Relaxed structures: P-62m Pt2Ge(11-21) on P63/mmc Mg(10-11)

1 cell of Pt2Ge(11-21) on 3 of Mg(10-11), with [2-1-1-3] along [1-10-1]; the film is strained by +1.5% and −3.5% in the plane and +1.4% along its normal. The learned potential PET-MAD placed the film on the substrate, for up to three pairs of terminations. DFT then relaxed up to 6 Å on each side of the interface, with the rest of the substrate held and the rest of the film rigid, and the same atoms of each slab alone.

The interface (15 Ge, 30 Mg and 30 Pt atoms), relaxed in r2SCAN+rVV10:
75
Lattice="-4.7126 -5.9012 0 4.7126 -5.9012 0 0 0 36" pbc="T T F"
Mg 0.004 -10.304 6.526
Mg -1.567 -4.403 6.526
Mg 1.575 -4.403 6.526
Mg -3.138 -7.115 6.872
Mg 0.004 -7.115 6.872
Mg 3.145 -7.115 6.872
Mg -1.567 -8.97 8.909
Mg 1.575 -8.971 8.909
Mg 0.004 -3.069 8.909
Mg 0.001 -11.716 9.329
Mg -1.57 -5.815 9.329
Mg 1.572 -5.815 9.329
Mg -3.142 -7.667 11.336
Mg 0 -7.667 11.336
Mg 3.142 -7.667 11.336
Mg -3.142 -4.507 11.739
Mg 0 -4.507 11.739
Mg 3.142 -4.507 11.739
Mg -1.572 -6.371 13.781
Mg 1.622 -6.36 13.814
Mg -0.003 -0.368 13.789
Mg -1.611 -3.246 14.103
Mg -0.035 -9.063 14.195
Mg 1.56 -3.175 14.161
Mg 0.031 -5.079 16.104
Mg -3.123 -5.136 16.312
Mg 3.167 -4.742 16.43
Mg -0.203 -1.84 16.386
Mg 1.478 -7.932 16.6
Mg -1.668 -7.646 16.758
Pt 1.464 -5.822 18.288
Pt -1.363 -5.407 18.369
Pt 0.898 -9.782 18.495
Pt -3.594 -7.04 18.495
Pt -1.591 -2.167 18.622
Ge 0.375 -3.592 18.756
Pt -1.844 -9.248 18.886
Ge 3.869 -5.689 19.06
Ge 0.015 -7.569 19.287
Ge -2.586 -5.418 20.693
Pt -0.825 -3.735 21.005
Pt 1 -9.175 21.249
Pt 0.951 -6.052 21.161
Ge 1.629 -3.441 21.347
Pt 0.52 -1.243 21.29
Pt -1.37 -7.554 21.374
Pt 3.49 -5.05 21.367
Ge 2.804 -7.571 21.897
Ge -0.237 -6.221 23.334
Ge 0.013 -10.142 23.425
Pt -2.941 -5.972 23.519
Pt 1.765 -4.522 23.521
Pt 1.439 -8.204 23.916
Pt 3.718 -6.526 23.946
Pt -0.98 -3.955 23.947
Pt -1.327 -8.201 24.36
Ge 0.913 -2.29 24.487
Pt -0.319 -10.395 25.886
Ge 2.362 -6.196 25.919
Pt -0.317 -6.002 25.884
Ge -2.364 -4.295 25.898
Pt -0.696 -2.296 26.334
Pt -3.187 -6.511 26.476
Pt 1.524 -3.98 26.467
Pt 1.284 -8.195 26.833
Ge -1.238 -8.197 26.883
Pt 2.426 -5.898 28.446
Pt -2.272 -4.584 28.433
Ge -4.275 -6.139 28.706
Ge 0.407 -4.358 28.688
Pt -0.377 -9.726 28.781
Pt -2.766 -8.212 28.776
Pt -0.384 -6.682 28.786
Pt -0.84 -2.287 29.084
Ge 1.473 -8.197 29.443

The strained slab of P-62m Pt2Ge(11-21) alone (15 Ge and 30 Pt atoms), relaxed in r2SCAN+rVV10:
45
Lattice="-4.7126 -5.9012 0 4.7126 -5.9012 0 0 0 25.6" pbc="T T F"
Ge 3.683 -6 7.366
Pt 1.279 -5.909 7.497
Ge -0.193 -3.99 7.629
Pt -1.893 -9.408 7.663
Pt 0.887 -10.508 7.799
Pt -1.518 -6.213 7.841
Ge 0.215 -8.101 7.899
Pt 0.781 -1.719 7.854
Pt 2.715 -8.269 8.337
Ge -2.799 -6.175 9.877
Pt 4.085 -6.03 10.003
Pt -0.837 -4.475 10.014
Ge 2.436 -4.177 9.957
Pt -0.984 -7.95 10.212
Pt 1.274 -6.346 10.285
Pt 1.138 -9.698 10.43
Pt 0.921 -2.414 10.806
Ge -1.626 -2.249 10.91
Ge -0.158 -6.27 12.243
Ge -0.128 -10.224 12.358
Pt -2.855 -6.013 12.43
Pt 1.85 -4.563 12.432
Pt 1.525 -8.245 12.827
Pt 3.804 -6.567 12.857
Pt -0.895 -3.997 12.857
Pt -1.241 -8.242 13.271
Ge 0.999 -2.331 13.398
Pt -0.233 -10.436 14.797
Ge 2.448 -6.237 14.83
Pt -0.231 -6.043 14.796
Ge -2.278 -4.336 14.809
Pt -0.61 -2.337 15.245
Pt -3.101 -6.552 15.387
Pt 1.61 -4.021 15.378
Pt 1.37 -8.237 15.744
Ge -1.152 -8.239 15.794
Pt -2.186 -4.625 17.344
Pt 2.511 -5.939 17.357
Ge -4.19 -6.18 17.617
Ge 0.493 -4.399 17.599
Pt -0.291 -9.767 17.692
Pt -2.68 -8.253 17.687
Pt -0.298 -6.723 17.697
Pt -0.754 -2.328 17.994
Ge 1.559 -8.238 18.354
